Relaxed structures: I41md NbAs(001) on Cmce FeSi2(201)

6 cells of NbAs(001) on 1 of FeSi2(201), with [210] along [010]; the film is strained by +3.5% and −4.8% in the plane and +1.1% along its normal. The learned potential PET-MAD placed the film on the substrate, for up to three pairs of terminations. DFT then relaxed up to 6 Å on each side of the interface, with the rest of the substrate held and the rest of the film rigid, and the same atoms of each slab alone.

The interface (24 As, 44 Fe, 24 Nb and 88 Si atoms), relaxed in r2SCAN+rVV10:
180
Lattice="7.6947 0 0 3.8474 9.1629 0 0 0 48" pbc="T T F"
Si 8.121 2.828 7.149
Si 4.29 2.927 7.278
Fe 7.711 4.967 7.578
Fe 2.405 1.948 8.04
Si 2.143 4.276 7.976
Si 5.611 8.914 8.169
Si 5.966 0.319 8.422
Si 5.617 4.952 8.421
Fe 6.203 2.743 8.461
Fe 7.715 8.722 9.018
Si 8.013 1.473 9.136
Si 3.513 6.104 9.092
Si 7.338 6.448 9.241
Si 4.247 1.79 9.388
Fe 3.864 8.341 9.504
Fe 9.186 5.185 9.998
Si 9.45 7.559 9.997
Si 2.123 2.942 10.106
Si 5.595 3.6 10.523
Fe 5.321 5.963 10.541
Si 5.962 8.173 10.465
Fe 7.704 2.804 11.023
Si 4.206 0.185 11.198
Si 3.487 4.773 11.21
Si 0.346 0.48 11.374
Si 7.358 5.083 11.384
Fe 3.859 2.451 11.593
Si 5.969 1.658 12.112
Si 9.433 6.226 12.145
Fe 10.055 8.437 12.076
Si 1.744 2.302 12.512
Fe 2.359 0.079 12.587
Si 5.953 6.85 12.573
Fe 3.847 6.074 13.077
Si 7.352 3.466 13.244
Si 8.037 8.03 13.271
Si 3.505 3.768 13.435
Si 4.19 8.332 13.462
Fe 7.695 5.725 13.629
Fe 5.332 2.545 14.13
Si 5.952 0.32 14.21
Si 5.59 4.936 14.155
Si 1.743 0.971 14.621
Fe 1.485 3.362 14.647
Si 9.799 5.586 14.567
Fe 3.847 0.182 15.148
Si 7.352 2.139 15.342
Si 4.19 6.738 15.315
Si 3.505 2.44 15.532
Si 8.037 7.039 15.505
Fe 3.847 8.996 15.699
Fe 6.21 5.816 16.2
Si 5.952 8.207 16.226
Si 5.59 3.592 16.28
Si 9.438 8.858 16.637
Si 2.105 4.242 16.691
Fe 10.057 6.634 16.717
Fe 7.695 3.453 17.218
Si 3.505 0.846 17.385
Si 4.19 5.41 17.412
Si 7.352 1.147 17.575
Si 8.037 5.712 17.602
Fe 3.847 3.104 17.769
Si 1.743 2.316 18.296
Fe 5.332 9.087 18.27
Si 5.952 6.863 18.35
Si 5.952 2.966 18.707
Fe 5.332 0.742 18.787
Si 9.438 7.513 18.762
Fe 3.847 6.725 19.288
Si 8.037 4.118 19.455
Si 7.352 8.682 19.482
Si 4.19 4.419 19.645
Si 11.2 8.983 19.673
Fe 7.695 6.376 19.84
Fe 2.362 3.196 20.34
Si 1.743 0.972 20.42
Si 9.799 5.587 20.366
Si 5.952 1.622 20.832
Si 5.59 6.238 20.778
Fe 6.21 4.013 20.858
Fe 3.847 0.833 21.358
Si 3.505 7.389 21.525
Si 8.037 2.79 21.552
Si 4.19 3.092 21.743
Si 7.352 7.69 21.716
Fe 7.695 0.484 21.91
Fe 9.18 6.467 22.41
Si 9.438 8.859 22.436
Si 2.105 4.243 22.49
Si 2.105 0.346 22.848
Si 5.59 4.893 22.902
Fe 5.332 7.285 22.928
Fe 7.695 4.105 23.428
Si 4.19 1.497 23.595
Si 3.505 6.062 23.622
Si 8.037 1.799 23.786
Si 7.352 6.363 23.813
Fe 3.847 3.756 23.98
Fe 6.21 0.582 24.488
Si 5.955 2.971 24.517
Si 9.437 7.517 24.539
Si 1.744 3.606 24.946
Fe 2.362 1.401 25.011
Si 5.956 8.183 24.954
Fe 3.854 7.391 25.443
Si 4.203 0.22 25.662
Si 7.36 4.727 25.707
Si 0.353 0.509 25.895
Si 3.497 5.039 25.884
Fe 7.679 7.03 26.021
Si 5.569 6.247 26.512
Fe 5.316 3.842 26.552
Si 5.975 1.649 26.677
Si 9.803 6.907 26.924
Si 1.771 2.232 27.125
Fe 9.195 4.641 27.101
Fe 3.853 1.513 27.595
Si 4.226 8.06 27.624
Si 7.944 8.449 27.801
Si 7.445 3.333 27.972
Fe 7.691 1.108 28.192
Si 3.6 3.654 28.232
Si 5.717 4.868 28.511
Fe 6.147 7.077 28.58
Fe 10.064 7.958 28.937
Si 2.112 0.411 28.982
Si 5.554 0.982 29.034
Si 9.893 5.548 29.028
Fe 7.709 4.916 29.557
Si 8.07 7.143 29.625
Si 4.254 7.302 29.852
Nb 3.76 1.82 30.919
Nb 8.3 3.194 30.936
Nb 4.97 4.984 30.975
Nb 7.042 0.257 31.094
Nb 6.317 7.959 31.301
Nb 9.628 6.449 31.366
As 5.987 2.621 31.973
As 2.801 4.022 32.034
As 1.58 1.059 32.121
As 7.292 5.527 32.052
As 8.606 8.815 32.135
As 4.147 7.161 32.339
Nb 7.606 1.799 34.019
Nb 4.417 3.322 33.987
Nb 8.899 4.832 34.019
Nb 3.145 0.28 34.064
Nb 5.745 6.339 34.111
Nb 10.165 7.942 34.112
As 2.168 2.565 35.044
As 6.667 4.059 35.044
As 5.372 1.069 35.06
As 3.452 5.597 35.053
As 7.956 7.131 35.061
As 4.747 8.673 35.069
Nb 1.539 1.028 37.058
Nb 6.027 2.556 37.058
Nb 2.821 4.083 37.058
Nb 7.31 5.61 37.058
Nb 4.104 7.137 37.058
Nb 8.592 8.664 37.058
As 6.989 0.266 38.034
As 3.783 1.793 38.034
As 8.271 3.32 38.034
As 5.065 4.847 38.034
As 9.554 6.374 38.034
As 6.348 7.901 38.034
Nb 5.388 1.022 39.996
Nb 2.182 2.55 39.996
Nb 6.67 4.077 39.996
Nb 3.464 5.604 39.996
Nb 7.953 7.131 39.996
Nb 4.747 8.658 39.996
As 3.14 0.261 40.971
As 7.628 1.788 40.971
As 4.422 3.315 40.971
As 8.911 4.843 40.971
As 5.705 6.37 40.971
As 10.193 7.897 40.971

The strained slab of I41md NbAs(001) alone (24 As and 24 Nb atoms), relaxed in r2SCAN+rVV10:
48
Lattice="7.6947 0 0 3.8474 9.1629 0 0 0 23.04" pbc="T T F"
Nb 6.912 0.119 6.663
Nb 3.704 1.646 6.66
Nb 8.194 3.172 6.662
Nb 4.986 4.699 6.66
Nb 9.475 6.226 6.664
Nb 6.269 7.754 6.663
As 1.461 0.882 7.453
As 5.948 2.409 7.452
As 2.743 3.936 7.453
As 7.23 5.463 7.452
As 4.025 6.99 7.452
As 8.514 8.518 7.451
Nb 3.063 0.117 9.415
Nb 7.551 1.645 9.415
Nb 4.345 3.172 9.415
Nb 8.834 4.699 9.415
Nb 5.628 6.226 9.415
Nb 10.117 7.753 9.414
As 5.307 0.881 10.411
As 2.101 2.408 10.411
As 6.59 3.936 10.411
As 3.384 5.463 10.411
As 7.872 6.99 10.411
As 4.666 8.517 10.411
Nb 1.461 0.881 12.401
Nb 5.949 2.408 12.401
Nb 2.743 3.935 12.401
Nb 7.232 5.463 12.401
Nb 4.026 6.99 12.401
Nb 8.514 8.517 12.401
As 6.911 0.118 13.377
As 3.705 1.645 13.377
As 8.193 3.172 13.377
As 4.987 4.7 13.377
As 9.476 6.227 13.377
As 6.27 7.754 13.377
Nb 5.31 0.875 15.339
Nb 2.104 2.402 15.339
Nb 6.592 3.929 15.339
Nb 3.386 5.456 15.339
Nb 7.875 6.984 15.339
Nb 4.669 8.511 15.339
As 3.062 0.114 16.314
As 7.55 1.641 16.314
As 4.344 3.168 16.314
As 8.833 4.695 16.314
As 5.627 6.222 16.314
As 10.115 7.749 16.314

The interface (24 As, 44 Fe, 24 Nb and 88 Si atoms), relaxed in r2SCAN+rVV10:
180
Lattice="7.6947 0 0 3.8474 9.1629 0 0 0 48" pbc="T T F"
Si 5.837 5.832 7.189
Si 9.46 6.239 7.374
Fe 9.273 8.515 7.478
Fe 3.8 5.427 7.962
Si 7.451 7.404 8.011
Si 8.042 2.841 8.131
Si 4.183 3.132 8.192
Si 3.594 7.711 8.223
Fe 7.625 5.093 8.444
Si 2.07 4.297 8.919
Fe 2.318 1.945 8.983
Si 5.545 8.93 9.002
Si 5.989 0.319 9.384
Fe 6.163 2.693 9.431
Si 5.542 4.9 9.395
Fe 7.675 8.689 9.926
Si 3.477 6.099 10.113
Si 8.005 1.498 10.156
Si 4.186 1.789 10.285
Si 7.331 6.386 10.292
Fe 3.844 8.334 10.54
Fe 9.169 5.183 11.022
Si 9.424 7.57 11.023
Si 2.103 2.956 11.062
Si 5.949 8.197 11.417
Si 5.592 3.563 11.481
Fe 5.329 5.963 11.512
Fe 7.696 2.8 12.034
Si 4.188 0.2 12.165
Si 3.504 4.759 12.199
Si 0.349 0.499 12.381
Si 7.345 5.058 12.394
Fe 3.845 2.452 12.556
Fe 10.057 8.436 13.049
Si 5.952 1.665 13.075
Si 9.438 6.212 13.129
Si 1.743 2.315 13.486
Si 5.952 6.862 13.54
Fe 2.362 0.091 13.566
Fe 3.847 6.074 14.067
Si 7.352 3.466 14.234
Si 8.037 8.03 14.261
Si 3.505 3.768 14.424
Si 4.19 8.332 14.452
Fe 7.695 5.725 14.618
Fe 5.332 2.545 15.119
Si 5.59 4.936 15.145
Si 5.952 0.32 15.199
Si 1.743 0.971 15.611
Fe 1.485 3.362 15.636
Si 9.799 5.586 15.556
Fe 3.847 0.182 16.137
Si 7.352 2.139 16.331
Si 4.19 6.738 16.304
Si 3.505 2.44 16.522
Si 8.037 7.039 16.495
Fe 3.847 8.996 16.689
Fe 6.21 5.816 17.189
Si 5.952 8.207 17.215
Si 5.59 3.592 17.269
Si 9.438 8.858 17.627
Si 2.105 4.242 17.681
Fe 10.057 6.634 17.707
Fe 7.695 3.453 18.207
Si 3.505 0.846 18.374
Si 4.19 5.41 18.401
Si 7.352 1.147 18.565
Si 8.037 5.712 18.592
Fe 3.847 3.104 18.759
Si 1.743 2.316 19.285
Si 5.952 6.863 19.34
Fe 5.332 9.087 19.259
Si 5.952 2.966 19.697
Fe 5.332 0.742 19.777
Si 9.438 7.513 19.751
Fe 3.847 6.725 20.277
Si 8.037 4.118 20.444
Si 7.352 8.682 20.472
Si 4.19 4.419 20.635
Si 11.2 8.983 20.662
Fe 7.695 6.376 20.829
Fe 2.362 3.196 21.33
Si 1.743 0.972 21.41
Si 9.799 5.587 21.355
Si 5.952 1.622 21.821
Fe 6.21 4.013 21.847
Si 5.59 6.238 21.767
Fe 3.847 0.833 22.348
Si 8.037 2.79 22.542
Si 3.505 7.389 22.515
Si 4.19 3.092 22.732
Si 7.352 7.69 22.705
Fe 7.695 0.484 22.899
Fe 9.18 6.467 23.4
Si 9.438 8.859 23.426
Si 2.105 4.243 23.48
Si 2.105 0.346 23.837
Si 5.59 4.893 23.892
Fe 5.332 7.285 23.917
Fe 7.693 4.112 24.426
Si 4.189 1.495 24.574
Si 3.503 6.064 24.613
Si 8.035 1.803 24.764
Si 7.369 6.362 24.831
Fe 3.841 3.759 24.973
Fe 6.2 0.585 25.436
Si 5.945 3.011 25.487
Si 9.448 7.508 25.583
Si 1.734 3.64 25.891
Fe 2.37 1.399 25.968
Si 5.96 8.121 25.989
Fe 3.845 7.355 26.49
Si 4.183 0.175 26.69
Si 7.345 4.755 26.711
Si 0.348 0.441 26.817
Si 3.517 5.076 26.856
Fe 7.756 7.031 27.09
Si 5.96 1.652 27.476
Fe 5.334 3.852 27.597
Si 5.587 6.177 27.646
Si 1.678 2.34 27.953
Fe 9.146 4.661 28.115
Si 9.864 6.782 28.164
Fe 3.852 1.58 28.508
Si 4.178 8.009 28.733
Si 3.391 3.788 28.903
Fe 7.654 1.151 28.951
Si 7.294 3.502 28.953
Si 8.263 8.398 28.985
Fe 6.308 7.48 29.277
Si 2.003 0.526 29.423
Si 5.632 1.222 29.793
Nb 9.208 4.905 30.727
Nb 10.428 8.091 30.896
Nb 4.755 3.36 31.001
Nb 5.977 6.504 31.113
Nb 7.966 1.898 31.218
Nb 3.539 0.352 31.267
As 3.69 5.7 31.905
As 7.003 4.216 31.973
As 8.306 7.146 32.026
As 2.522 2.725 32.055
As 5 8.742 32.123
As 5.76 1.141 32.267
Nb 4.077 1.911 34.043
Nb 8.576 3.425 33.981
Nb 5.362 4.962 33.957
Nb 9.883 6.466 33.971
Nb 6.667 7.99 34.002
Nb 7.328 0.342 34.091
As 1.862 1.136 35.025
As 6.337 2.683 35.017
As 3.123 4.203 35.001
As 7.623 5.704 34.994
As 4.433 7.207 35.011
As 8.899 8.752 35.021
Nb 5.705 1.128 37.016
Nb 2.499 2.655 37.016
Nb 6.987 4.182 37.016
Nb 3.781 5.709 37.016
Nb 8.27 7.236 37.016
Nb 5.064 8.763 37.016
As 3.46 0.365 37.992
As 7.949 1.892 37.992
As 4.742 3.419 37.992
As 9.231 4.946 37.992
As 6.025 6.473 37.992
As 10.514 8.001 37.992
Nb 1.859 1.122 39.953
Nb 6.348 2.649 39.953
Nb 3.142 4.176 39.953
Nb 7.63 5.703 39.953
Nb 4.424 7.23 39.953
Nb 8.913 8.757 39.953
As 7.306 0.36 40.928
As 4.1 1.887 40.928
As 8.588 3.414 40.928
As 5.382 4.942 40.928
As 9.871 6.469 40.928
As 6.665 7.996 40.928

The interface (24 As, 44 Fe, 24 Nb and 88 Si atoms), relaxed in r2SCAN+rVV10:
180
Lattice="7.6947 0 0 3.8474 9.1629 0 0 0 48" pbc="T T F"
Si 8.107 2.829 7.107
Si 7.86 7.175 7.2
Fe 7.649 5.029 7.594
Fe 2.342 1.921 8.004
Si 2.087 4.271 7.975
Si 5.58 8.918 8.122
Si 5.561 4.894 8.42
Si 5.994 0.366 8.453
Fe 6.281 2.698 8.514
Fe 7.719 8.67 8.887
Si 8.064 1.485 9.123
Si 3.512 6.077 9.06
Si 4.237 1.86 9.223
Si 7.289 6.373 9.353
Fe 3.876 8.324 9.486
Fe 9.162 5.176 10.012
Si 9.458 7.549 9.986
Si 2.139 2.937 10.067
Si 5.965 8.184 10.444
Si 5.572 3.582 10.5
Fe 5.318 5.972 10.545
Fe 7.699 2.802 11.003
Si 4.21 0.218 11.129
Si 3.478 4.769 11.191
Si 0.347 0.485 11.35
Si 7.341 5.057 11.412
Fe 3.848 2.452 11.563
Fe 10.053 8.444 12.039
Si 5.963 1.661 12.085
Si 9.428 6.228 12.133
Si 1.743 2.306 12.482
Fe 2.366 0.082 12.55
Si 5.954 6.86 12.559
Fe 3.847 6.074 13.055
Si 7.352 3.466 13.222
Si 8.037 8.03 13.249
Si 3.505 3.768 13.413
Si 4.19 8.332 13.44
Fe 7.695 5.725 13.607
Fe 5.332 2.545 14.107
Si 5.59 4.936 14.133
Si 5.952 0.32 14.187
Si 9.799 5.586 14.545
Si 1.743 0.971 14.599
Fe 1.485 3.362 14.625
Fe 3.847 0.182 15.125
Si 7.352 2.139 15.319
Si 4.19 6.738 15.292
Si 3.505 2.44 15.51
Si 8.037 7.039 15.483
Fe 3.847 8.996 15.677
Fe 6.21 5.816 16.177
Si 5.952 8.207 16.203
Si 5.59 3.592 16.258
Si 9.438 8.858 16.615
Si 2.105 4.242 16.669
Fe 10.057 6.634 16.695
Fe 7.695 3.453 17.195
Si 3.505 0.846 17.362
Si 4.19 5.41 17.389
Si 7.352 1.147 17.553
Si 8.037 5.712 17.58
Fe 3.847 3.104 17.747
Fe 5.332 9.087 18.248
Si 1.743 2.316 18.273
Si 5.952 6.863 18.328
Si 5.952 2.966 18.685
Si 9.438 7.513 18.739
Fe 5.332 0.742 18.765
Fe 3.847 6.725 19.266
Si 8.037 4.118 19.433
Si 7.352 8.682 19.46
Si 4.19 4.419 19.623
Si 11.2 8.983 19.65
Fe 7.695 6.376 19.817
Fe 2.362 3.196 20.318
Si 9.799 5.587 20.344
Si 1.743 0.972 20.398
Si 5.952 1.622 20.809
Fe 6.21 4.013 20.835
Si 5.59 6.238 20.755
Fe 3.847 0.833 21.336
Si 8.037 2.79 21.53
Si 3.505 7.389 21.503
Si 4.19 3.092 21.721
Si 7.352 7.69 21.693
Fe 7.695 0.484 21.887
Fe 9.18 6.467 22.388
Si 9.438 8.859 22.414
Si 2.105 4.243 22.468
Si 2.105 0.346 22.825
Si 5.59 4.893 22.88
Fe 5.332 7.285 22.905
Fe 7.695 4.105 23.406
Si 4.19 1.497 23.573
Si 3.505 6.062 23.6
Si 8.037 1.799 23.764
Si 7.352 6.363 23.791
Fe 3.847 3.756 23.958
Fe 6.205 0.576 24.472
Si 5.953 2.956 24.472
Si 9.439 7.517 24.542
Si 1.746 3.605 24.901
Fe 2.356 1.385 24.981
Si 5.944 8.165 24.953
Fe 3.848 7.383 25.484
Si 7.355 4.79 25.603
Si 4.173 0.181 25.678
Si 3.497 5.068 25.829
Si 0.341 0.455 25.904
Fe 7.696 7.036 26.041
Fe 5.317 3.839 26.487
Si 5.925 1.595 26.626
Si 5.572 6.251 26.575
Fe 9.202 4.673 26.984
Si 9.813 6.914 26.971
Si 1.758 2.211 27.077
Si 7.362 3.387 27.538
Fe 3.841 1.504 27.564
Si 4.223 8.013 27.809
Si 7.946 8.412 27.914
Si 3.514 3.697 27.969
Fe 7.651 1.129 28.134
Si 5.581 4.842 28.632
Fe 6.217 7.069 28.631
Si 2.047 0.331 28.876
Si 9.987 5.492 29.044
Si 5.508 1.033 29.112
Fe 10.053 8.032 29.096
Fe 7.817 4.805 29.173
Si 8.18 6.838 29.731
Si 7.144 2.812 29.797
Nb 7.973 0.862 31.129
Nb 6.154 5.493 31.138
Nb 4.782 2.475 31.166
Nb 9.153 4.111 31.194
Nb 10.58 7.028 31.235
Nb 7.355 8.705 31.167
As 2.486 1.78 32.1
As 3.856 4.749 32.095
As 5.147 7.795 32.136
As 5.75 0.197 32.218
As 6.992 3.205 32.29
As 8.31 6.341 32.293
Nb 4.128 0.988 34.089
Nb 8.639 2.479 34.12
Nb 5.398 4.034 34.129
Nb 9.955 5.553 34.126
Nb 6.702 7.116 34.127
Nb 11.22 8.591 34.121
As 1.904 0.216 35.121
As 6.381 1.731 35.126
As 3.173 3.263 35.118
As 7.678 4.79 35.114
As 4.479 6.319 35.124
As 8.962 7.857 35.128
Nb 5.751 0.214 37.123
Nb 2.545 1.741 37.123
Nb 7.033 3.268 37.123
Nb 3.827 4.795 37.123
Nb 8.316 6.322 37.123
Nb 5.109 7.849 37.123
As 7.994 0.978 38.099
As 4.788 2.505 38.099
As 9.277 4.032 38.099
As 6.071 5.559 38.099
As 10.559 7.086 38.099
As 7.353 8.614 38.099
Nb 1.905 0.207 40.06
Nb 6.394 1.735 40.06
Nb 3.187 3.262 40.06
Nb 7.676 4.789 40.06
Nb 4.47 6.316 40.06
Nb 8.958 7.843 40.06
As 4.145 0.973 41.035
As 8.634 2.5 41.035
As 5.428 4.027 41.035
As 9.916 5.555 41.035
As 6.71 7.082 41.035
As 11.199 8.609 41.035
